Relaxed surfaces of Y3Ni8 (Im-3m)

Miller indices refer to the conventional cell with roughly a = 8.8 Å. A slab's termination, or an adsorbate's site, needn't be the most stable one. Unless it was free, the lattice is the bulk crystal's, which may come from another functional.

A (110) slab (32 Ni and 12 Y atoms, net moment 8.3 μB), relaxed in r2SCAN with the first 15 atoms held:
44
Lattice="7.5454 0 0 -2.5151 7.1138 0 0 0 25.826" pbc="T T F"
Ni 1.258 1.778 10.73
Ni 3.773 5.335 10.73
Ni 0 0 11.738
Ni 2.515 0.017 11.767
Ni -0.823 2.377 11.767
Ni 5.853 4.737 11.767
Ni 2.515 7.097 11.767
Y 3.981 2.52 12.015
Y 1.049 4.594 12.015
Ni 3.773 0 13.811
Ni 5.853 1.197 13.811
Y 1.049 1.484 13.811
Ni -1.258 3.557 13.811
Y 3.981 5.63 13.811
Ni -0.823 5.917 13.811
Y 1.47 2.078 7.612
Y 3.561 5.036 7.612
Ni 3.773 0 7.731
Ni -1.258 3.557 7.731
Ni 4.168 2.388 7.88
Ni 0.862 4.726 7.88
Y 6.094 1.027 9.405
Y -1.063 6.087 9.405
Ni 3.282 1.145 9.719
Ni -0.015 3.476 9.719
Ni 2.515 3.557 9.66
Ni 5.045 3.638 9.719
Ni 1.748 5.969 9.719
Y 3.956 2.538 15.547
Y 1.074 4.576 15.547
Ni 5.066 0.042 15.877
Ni 6.679 2.324 15.877
Ni -1.649 4.79 15.877
Ni -0.035 7.072 15.877
Ni 0 0 15.987
Ni 1.273 1.8 16.924
Ni 3.757 5.314 16.924
Ni 3.44 1.214 17.72
Ni 5.032 3.466 17.72
Ni -0.002 3.648 17.72
Ni 1.59 5.9 17.72
Ni 2.515 3.557 17.872
Y 6.066 1.046 18.217
Y -1.036 6.068 18.217

A (100) slab (48 Ni and 18 Y atoms, net moment 11.9 μB), relaxed in r2SCAN with the first 22 atoms held:
66
Lattice="8.7126 0 0 0 8.7126 0 0 0 26.9032" pbc="T T F"
Ni 4.356 1.466 12.006
Ni 1.466 4.356 12.006
Ni 7.247 4.356 12.006
Ni 4.356 7.247 12.006
Y 4.356 4.356 12.358
Ni 2.178 2.178 12.719
Ni 6.534 2.178 12.719
Ni 2.178 6.534 12.719
Ni 6.534 6.534 12.719
Y 0 0 13.08
Ni 2.891 0 13.431
Ni 5.822 0 13.431
Ni 0 2.891 13.431
Ni 0 5.822 13.431
Ni 1.466 1.466 14.897
Ni 7.247 1.466 14.897
Y 4.356 1.817 14.897
Y 1.817 4.356 14.897
Y 6.896 4.356 14.897
Y 4.356 6.896 14.897
Ni 1.466 7.247 14.897
Ni 7.247 7.247 14.897
Y 0 0 7.802
Ni 3.098 0 7.89
Ni 5.614 0 7.89
Ni 0 3.098 7.89
Ni 0 5.614 7.89
Y 4.356 4.356 8.446
Ni 2.018 2.018 8.504
Ni 6.694 2.018 8.504
Ni 2.018 6.694 8.504
Ni 6.694 6.694 8.504
Ni 4.356 1.628 9.085
Ni 1.628 4.356 9.085
Ni 7.085 4.356 9.085
Ni 4.356 7.085 9.085
Y 2.519 0 10.53
Y 6.193 0 10.53
Y 0 2.519 10.53
Ni 2.952 2.952 10.539
Ni 5.761 2.952 10.539
Ni 2.952 5.761 10.539
Ni 5.761 5.761 10.539
Y 0 6.193 10.53
Ni 2.872 0 16.345
Ni 5.84 0 16.345
Ni 0 2.872 16.345
Ni 0 5.84 16.345
Y 0 0 16.717
Ni 2.119 2.119 17.168
Ni 6.594 2.119 17.168
Ni 2.119 6.594 17.168
Ni 6.594 6.594 17.168
Y 4.356 4.356 17.321
Ni 4.356 1.43 17.813
Ni 1.43 4.356 17.813
Ni 7.283 4.356 17.813
Ni 4.356 7.283 17.813
Y 2.58 0 19.142
Y 6.132 0 19.142
Y 0 2.58 19.142
Ni 3.04 3.04 19.132
Ni 5.673 3.04 19.132
Ni 3.04 5.673 19.132
Ni 5.673 5.673 19.132
Y 0 6.132 19.142

A (310) slab (64 Ni and 24 Y atoms, net moment 15.1 μB), relaxed in r2SCAN with the first 36 atoms held:
88
Lattice="8.7126 0 0 -4.3563 13.7759 0 0 0 26.3077" pbc="T T F"
Ni 2.891 2.768 11.319
Ni 5.822 2.768 11.319
Ni 4.356 7.364 11.306
Ni 0 11.948 11.332
Y 0 3.101 11.43
Y 4.356 10.218 11.887
Ni 1.466 0.914 12.246
Ni 7.247 0.914 12.246
Y 2.539 5.51 12.233
Y 6.173 5.51 12.233
Ni -1.466 10.107 12.22
Ni 1.466 10.107 12.22
Ni -2.178 12.398 12.233
Ni 2.178 12.398 12.233
Y 4.356 0.803 12.579
Y 0 7.919 13.036
Ni 2.891 8.253 13.147
Ni 5.822 8.253 13.147
Ni 4.356 12.849 13.134
Ni 4.356 3.656 13.16
Ni 2.178 2.755 13.611
Ni 6.534 2.755 13.611
Ni 0 1.854 14.061
Ni 4.356 6.437 14.087
Ni -2.891 11.034 14.074
Ni 2.891 11.034 14.074
Y 0 11.367 14.185
Y 0 4.707 14.642
Y 1.817 0 14.988
Y 6.896 0 14.988
Ni 2.891 4.596 14.976
Ni 5.822 4.596 14.976
Ni -2.178 6.888 14.988
Ni 2.178 6.888 14.988
Ni -1.466 9.18 15.001
Ni 1.466 9.18 15.001
Ni 0 1.05 7.952
Ni -2.229 13.727 8.242
Ni 2.229 13.727 8.242
Ni 0 3.37 8.709
Ni -1.29 8.338 8.724
Ni 1.29 8.338 8.724
Y 4.356 8.354 8.661
Ni 0 13.06 8.747
Y 4.356 2.113 8.938
Y -1.79 11.027 9.419
Y 1.79 11.027 9.419
Ni 1.593 1.837 9.522
Ni 7.12 1.837 9.522
Y 0 6.175 9.544
Ni 2.047 4.194 9.62
Ni 6.665 4.194 9.62
Ni 2.925 6.386 9.592
Ni 5.787 6.386 9.592
Y 4.356 13.382 10.237
Ni 4.356 4.553 10.334
Ni 2.914 0.021 10.445
Ni 5.799 0.021 10.445
Ni 0 9.234 10.502
Ni -2.21 8.293 10.824
Ni 2.21 8.293 10.824
Y 4.356 9.055 15.366
Y 4.356 2.364 15.729
Ni 1.339 2.716 15.87
Ni 7.374 2.716 15.87
Ni 0 7.407 15.867
Ni 4.356 11.877 15.871
Ni -2.231 10.967 16.41
Ni 2.231 10.967 16.41
Ni 0 10.061 16.721
Ni -1.338 5.564 16.813
Ni 1.338 5.564 16.813
Ni 0 0.942 16.931
Y 4.356 5.786 16.967
Ni 2.74 3.71 17.484
Ni 5.973 3.71 17.484
Ni 2.308 1.364 17.61
Ni 6.405 1.364 17.61
Ni -2.917 12.902 17.618
Ni 2.917 12.902 17.618
Y -1.78 8.272 17.683
Y 1.78 8.272 17.683
Y 0 13.136 17.735
Y 0 3.464 18.183
Ni 4.356 2.232 18.405
Ni -1.279 10.909 18.505
Ni 1.279 10.909 18.505
Y 4.356 10.924 18.536

A (211) slab (48 Ni and 18 Y atoms, net moment 13.6 μB), relaxed in r2SCAN with the first 22 atoms held:
66
Lattice="7.5454 0 0 0 12.3215 0 0 0 24.9509" pbc="T T F"
Ni 1.258 0 11.224
Ni 0 4.117 11.24
Ni 2.515 4.117 11.207
Ni 5.03 4.088 11.224
Ni 1.258 6.161 11.224
Ni 0 8.205 11.24
Ni 2.515 8.205 11.207
Ni 5.03 8.234 11.224
Y 3.564 1.796 12.26
Y 3.564 10.526 12.26
Ni 0.823 2.044 12.404
Ni 3.338 6.161 12.421
Ni 0.823 10.278 12.404
Y 6.079 6.161 12.707
Ni 6.288 3.08 13.002
Ni 6.288 9.241 13.002
Y 6.496 0 13.297
Ni 1.693 0 13.584
Ni 4.208 4.117 13.601
Ni 4.208 8.205 13.601
Y 1.466 4.365 13.744
Y 1.466 7.956 13.744
Ni 5.041 2.099 7.787
Ni 6.437 6.161 7.796
Ni 5.041 10.222 7.787
Ni 6.165 0 7.936
Ni 2.412 1.964 7.867
Ni 7.501 1.991 7.894
Ni 7.501 10.33 7.894
Ni 2.412 10.358 7.867
Y 1.069 4.36 8.639
Y 1.069 7.962 8.639
Ni 0.918 0 8.773
Ni 5.908 4.104 8.92
Ni 5.908 8.217 8.92
Y 3.631 0 9.128
Ni 3.781 3.063 9.455
Ni 3.781 9.258 9.455
Y 4.005 6.161 9.628
Ni 1.673 2.062 10.088
Ni 6.751 6.161 10.051
Ni 1.673 10.26 10.088
Y 6.478 1.771 10.237
Y 6.478 10.551 10.237
Ni 0.087 2.067 14.684
Ni 0.087 10.254 14.684
Ni 5.039 2.071 14.82
Ni 3.791 6.161 14.759
Ni 5.039 10.251 14.82
Ni 3.744 0 14.856
Ni 2.526 2.019 14.865
Ni 2.526 10.302 14.865
Y 6.133 4.36 15.839
Y 6.133 7.961 15.839
Ni 3.359 4.096 15.888
Ni 3.359 8.226 15.888
Ni 5.685 0 16.122
Y 1.032 0 16.354
Ni 1.207 3.218 16.465
Ni 1.207 9.104 16.465
Ni 6.699 2.002 16.829
Ni 6.699 10.319 16.829
Y 1.736 6.161 16.961
Ni 4.301 6.161 16.989
Y 3.955 1.923 17.295
Y 3.955 10.399 17.295
